Relaxed structures: P-62m TaN(10-10) on Pnma CaZrO3(001)

6 cells of TaN(10-10) on 2 of CaZrO3(001), with [0001] along [100]; the film is strained by +2.7% and −0.8% in the plane and −0.8% along its normal. The learned potential PET-MAD placed the film on the substrate, for up to three pairs of terminations. DFT then relaxed up to 6 Å on each side of the interface, with the rest of the substrate held and the rest of the film rigid, and the same atoms of each slab alone.

The strained slab of P-62m TaN(10-10) alone (54 N and 54 Ta atoms), relaxed in r2SCAN+rVV10:
108
Lattice="5.7655 0 0 0 15.9971 0 0 0 25.6" pbc="T T F"
Ta 1.244 4.099 6.933
Ta 4.127 4.098 6.933
Ta 1.244 9.431 6.933
Ta 4.127 9.431 6.933
Ta 1.244 14.763 6.933
Ta 4.127 14.763 6.933
N 2.686 2.625 7.057
N 5.569 2.625 7.057
N 2.686 7.957 7.057
N 5.569 7.957 7.057
N 2.686 13.29 7.057
N 5.569 13.29 7.057
N 2.686 5.313 7.902
N 5.569 5.313 7.902
N 2.686 10.646 7.902
N 5.569 10.646 7.902
N 2.686 15.978 7.902
N 5.569 15.978 7.902
Ta 1.245 1.548 8.25
Ta 4.128 1.548 8.25
Ta 1.245 6.88 8.25
Ta 4.128 6.88 8.25
Ta 1.245 12.213 8.25
Ta 4.128 12.213 8.25
N 2.686 2.162 9.734
N 5.569 2.162 9.734
Ta 2.686 4.235 9.705
Ta 5.569 4.235 9.705
N 2.686 7.495 9.734
N 5.569 7.495 9.734
Ta 2.686 9.567 9.705
Ta 5.569 9.567 9.705
N 2.686 12.827 9.734
N 5.569 12.827 9.734
Ta 2.686 14.9 9.705
Ta 5.569 14.9 9.705
Ta 1.245 1.557 11.222
Ta 4.127 1.557 11.221
Ta 1.245 6.889 11.221
Ta 4.127 6.889 11.222
Ta 1.245 12.222 11.222
Ta 4.127 12.222 11.221
N 2.686 5.276 11.465
N 5.569 5.276 11.465
N 2.686 10.609 11.465
N 5.569 10.609 11.465
N 2.686 15.941 11.465
N 5.569 15.941 11.465
N 2.686 2.605 12.441
N 5.569 2.605 12.441
N 2.686 7.938 12.441
N 5.569 7.938 12.441
N 2.686 13.27 12.441
N 5.569 13.27 12.441
Ta 1.244 4.228 12.694
Ta 4.127 4.228 12.694
Ta 1.244 9.56 12.694
Ta 4.127 9.56 12.694
Ta 1.244 14.893 12.694
Ta 4.127 14.893 12.694
Ta 2.688 1.526 14.171
Ta 5.571 1.526 14.171
N 2.686 4.811 14.197
N 5.569 4.811 14.197
Ta 2.688 6.858 14.171
Ta 5.571 6.858 14.171
N 2.686 10.144 14.197
N 5.569 10.144 14.197
Ta 2.688 12.191 14.171
Ta 5.571 12.191 14.171
N 2.686 15.476 14.197
N 5.569 15.476 14.197
Ta 1.245 4.212 15.68
Ta 4.128 4.212 15.68
Ta 1.245 9.544 15.68
Ta 4.128 9.544 15.68
Ta 1.245 14.877 15.68
Ta 4.128 14.877 15.68
N 2.687 2.593 15.88
N 5.569 2.593 15.88
N 2.687 7.926 15.88
N 5.569 7.926 15.88
N 2.687 13.258 15.88
N 5.569 13.258 15.88
N 2.689 5.235 16.974
N 5.571 5.235 16.974
N 2.689 10.568 16.974
N 5.571 10.568 16.974
N 2.689 15.9 16.974
N 5.571 15.9 16.974
Ta 1.247 1.586 17.18
Ta 4.13 1.586 17.18
Ta 1.247 6.918 17.18
Ta 4.13 6.918 17.18
Ta 1.247 12.251 17.18
Ta 4.13 12.251 17.18
N 2.686 2.215 18.538
N 5.568 2.215 18.538
N 2.686 7.548 18.538
N 5.568 7.548 18.538
N 2.686 12.88 18.538
N 5.568 12.88 18.538
Ta 2.697 4.104 18.646
Ta 5.58 4.104 18.646
Ta 2.697 9.436 18.646
Ta 5.58 9.436 18.646
Ta 2.697 14.768 18.646
Ta 5.58 14.768 18.646
